Relaxed structures: Fm-3m CaSe(100) on P-3m1 BaMg2Bi2(0001)

6 cells of CaSe(100) on 5 of BaMg2Bi2(0001), with [01-1] along [1-100]; the film is strained by +0.5% and −3.2% in the plane and +0.6% along its normal. The learned potential PET-MAD placed the film on the substrate, for up to three pairs of terminations. DFT then relaxed up to 6 Å on each side of the interface, with the rest of the substrate held and the rest of the film rigid, and the same atoms of each slab alone.

The interface (15 Ba, 30 Bi, 42 Ca, 30 Mg and 42 Se atoms), relaxed in r2SCAN+rVV10:
159
Lattice="0 8.4186 0 -12.1512 -4.2093 0 0 0 56" pbc="T T F"
Mg -9.724 -2.804 6.557
Mg -7.294 1.406 6.557
Mg -2.433 1.406 6.557
Mg -4.864 5.615 6.557
Mg -0.003 5.615 6.557
Bi -7.291 -1.402 7.11
Bi -9.722 2.807 7.11
Bi -4.861 2.807 7.11
Bi -0.001 2.807 7.11
Bi -2.431 7.017 7.11
Ba -12.149 -4.205 9.41
Ba -9.718 0.004 9.41
Ba -4.858 0.004 9.41
Ba -7.288 4.213 9.41
Ba -2.428 4.213 9.41
Bi -9.721 -2.806 11.613
Bi -7.291 1.403 11.613
Bi -2.43 1.403 11.613
Bi -4.861 5.612 11.613
Bi 0 5.612 11.613
Mg -7.291 -1.403 12.545
Mg -9.721 2.806 12.545
Mg -4.861 2.806 12.545
Mg 0 2.806 12.545
Mg -2.43 7.016 12.545
Mg -9.721 -2.806 14.559
Mg -7.291 1.403 14.559
Mg -2.43 1.403 14.559
Mg -4.861 5.612 14.559
Mg 0 5.612 14.559
Bi -7.291 -1.403 15.491
Bi -9.721 2.806 15.491
Bi -4.861 2.806 15.491
Bi 0 2.806 15.491
Bi -2.43 7.016 15.491
Ba -9.721 0 17.676
Ba -4.861 0 17.676
Ba 0 0 17.676
Ba -7.291 4.209 17.676
Ba -2.43 4.209 17.676
Bi -9.721 -2.806 19.861
Bi -7.291 1.403 19.861
Bi -2.43 1.403 19.861
Bi -4.861 5.612 19.861
Bi 0 5.612 19.861
Mg -7.291 -1.403 20.793
Mg -9.721 2.806 20.793
Mg -4.861 2.806 20.793
Mg 0 2.806 20.793
Mg -2.43 7.016 20.793
Mg -9.721 -2.806 22.808
Mg -7.291 1.403 22.808
Mg -2.43 1.403 22.808
Mg -4.861 5.612 22.808
Mg 0 5.612 22.808
Bi -7.291 -1.403 23.739
Bi -9.721 2.806 23.739
Bi -4.861 2.806 23.739
Bi 0 2.806 23.739
Bi -2.43 7.016 23.739
Ba -9.742 -0.006 25.873
Ba -7.271 4.203 25.873
Ba -2.431 4.181 25.91
Ba -4.847 0.025 25.96
Ba -0.014 0.025 25.96
Bi -9.541 -2.806 28.134
Bi -7.473 1.403 28.133
Bi -4.78 5.607 28.138
Bi -0.08 5.606 28.138
Bi -2.433 1.469 28.338
Mg -11.878 -1.317 28.941
Mg -7.089 -1.327 28.932
Mg -9.922 2.881 28.932
Mg -5.14 2.894 28.945
Mg -2.429 7.079 28.977
Se -10.624 -1.109 31.536
Ca -8.443 0.995 31.512
Se -6.378 3.1 31.535
Ca -8.561 5.204 31.512
Se -6.513 -1.124 31.574
Ca -4.358 0.991 31.627
Ca -0.491 0.991 31.629
Se -10.49 3.085 31.575
Ca -4.449 5.214 31.58
Ca -0.402 5.214 31.58
Se -2.425 3.164 31.741
Se -2.426 7.268 31.653
Ca -10.542 -1.104 34.525
Se -8.494 0.995 34.514
Ca -6.458 3.105 34.525
Se -8.507 5.205 34.514
Ca -6.492 -1.115 34.554
Se -4.451 0.978 34.56
Se -0.398 0.978 34.561
Ca -10.509 3.094 34.555
Ca -2.425 3.121 34.583
Se -4.467 5.225 34.577
Se -0.382 5.225 34.577
Ca -2.425 7.291 34.598
Se -10.526 -1.109 37.52
Se -6.475 -1.109 37.52
Ca -8.501 0.996 37.52
Ca -4.45 0.996 37.52
Ca -0.4 0.996 37.52
Se -10.526 3.101 37.52
Se -6.475 3.101 37.52
Se -2.425 3.101 37.52
Ca -8.501 5.205 37.52
Ca -4.45 5.205 37.52
Ca -0.4 5.205 37.52
Se -2.425 7.31 37.52
Ca -10.526 -1.109 40.498
Ca -6.475 -1.109 40.498
Se -8.501 0.996 40.498
Se -4.45 0.996 40.498
Se -0.4 0.996 40.498
Ca -10.526 3.101 40.498
Ca -6.475 3.101 40.498
Ca -2.425 3.101 40.498
Se -8.501 5.205 40.498
Se -4.45 5.205 40.498
Se -0.4 5.205 40.498
Ca -2.425 7.31 40.498
Se -10.526 -1.109 43.477
Se -6.475 -1.109 43.477
Ca -8.501 0.996 43.477
Ca -4.45 0.996 43.477
Ca -0.4 0.996 43.477
Se -10.526 3.101 43.477
Se -6.475 3.101 43.477
Se -2.425 3.101 43.477
Ca -8.501 5.205 43.477
Ca -4.45 5.205 43.477
Ca -0.4 5.205 43.477
Se -2.425 7.31 43.477
Se -8.501 0.996 46.426
Se -4.45 0.996 46.426
Se -0.4 0.996 46.426
Se -8.501 5.205 46.426
Se -4.45 5.205 46.426
Se -0.4 5.205 46.426
Ca -10.523 -1.107 46.465
Ca -6.472 -1.107 46.465
Ca -10.523 3.102 46.465
Ca -6.472 3.102 46.465
Ca -2.422 3.102 46.465
Ca -2.422 7.312 46.465
Ca -8.499 0.996 49.334
Ca -4.449 0.996 49.334
Ca -0.399 0.996 49.334
Ca -8.499 5.205 49.334
Ca -4.449 5.205 49.334
Ca -0.399 5.205 49.334
Se -10.525 -1.109 49.452
Se -6.474 -1.109 49.452
Se -10.525 3.1 49.452
Se -6.474 3.1 49.452
Se -2.424 3.1 49.452
Se -2.424 7.309 49.452

The strained slab of Fm-3m CaSe(100) alone (42 Ca and 42 Se atoms), relaxed in r2SCAN+rVV10:
84
Lattice="0 8.4186 0 -12.1512 -4.2093 0 0 0 32" pbc="T T F"
Se -10.525 -1.111 7.049
Se -6.473 -1.109 7.048
Se -10.525 3.103 7.049
Se -6.474 3.101 7.049
Se -2.423 3.099 7.048
Se -2.424 7.309 7.048
Ca -8.5 0.996 7.166
Ca -4.449 0.996 7.165
Ca -0.399 0.995 7.163
Ca -8.498 5.206 7.168
Ca -4.448 5.204 7.165
Ca -0.397 5.204 7.168
Ca -10.526 -1.108 10.031
Ca -6.474 -1.108 10.03
Ca -10.526 3.102 10.03
Ca -6.473 3.099 10.029
Ca -2.423 3.099 10.029
Ca -2.424 7.309 10.029
Se -8.502 0.995 10.071
Se -4.449 0.996 10.071
Se -0.399 0.994 10.071
Se -8.5 5.206 10.072
Se -4.449 5.205 10.07
Se -0.399 5.204 10.071
Se -10.523 -1.108 13.02
Se -6.473 -1.108 13.02
Ca -8.498 0.997 13.02
Ca -4.448 0.997 13.02
Ca -0.397 0.997 13.02
Se -10.523 3.102 13.02
Se -6.473 3.102 13.02
Se -2.422 3.102 13.02
Ca -8.498 5.206 13.02
Ca -4.448 5.206 13.02
Ca -0.397 5.206 13.02
Se -2.422 7.311 13.02
Ca -10.523 -1.108 15.998
Ca -6.473 -1.108 15.998
Se -8.498 0.997 15.998
Se -4.448 0.997 15.998
Se -0.397 0.997 15.998
Ca -10.523 3.102 15.998
Ca -6.473 3.102 15.998
Ca -2.422 3.102 15.998
Se -8.498 5.206 15.998
Se -4.448 5.206 15.998
Se -0.397 5.206 15.998
Ca -2.422 7.311 15.998
Se -10.523 -1.108 18.977
Se -6.473 -1.108 18.977
Ca -8.498 0.997 18.977
Ca -4.448 0.997 18.977
Ca -0.397 0.997 18.977
Se -10.523 3.102 18.977
Se -6.473 3.102 18.977
Se -2.422 3.102 18.977
Ca -8.498 5.206 18.977
Ca -4.448 5.206 18.977
Ca -0.397 5.206 18.977
Se -2.422 7.311 18.977
Se -8.498 0.997 21.926
Se -4.448 0.997 21.926
Se -0.397 0.997 21.926
Se -8.498 5.206 21.926
Se -4.448 5.206 21.926
Se -0.397 5.206 21.926
Ca -10.52 -1.106 21.965
Ca -6.47 -1.106 21.965
Ca -10.52 3.103 21.965
Ca -6.47 3.103 21.965
Ca -2.419 3.103 21.965
Ca -2.419 7.312 21.965
Ca -8.497 0.997 24.834
Ca -4.447 0.997 24.834
Ca -0.396 0.997 24.834
Ca -8.497 5.206 24.834
Ca -4.447 5.206 24.834
Ca -0.396 5.206 24.834
Se -10.522 -1.108 24.952
Se -6.472 -1.108 24.952
Se -10.522 3.101 24.952
Se -6.472 3.101 24.952
Se -2.421 3.101 24.952
Se -2.421 7.31 24.952
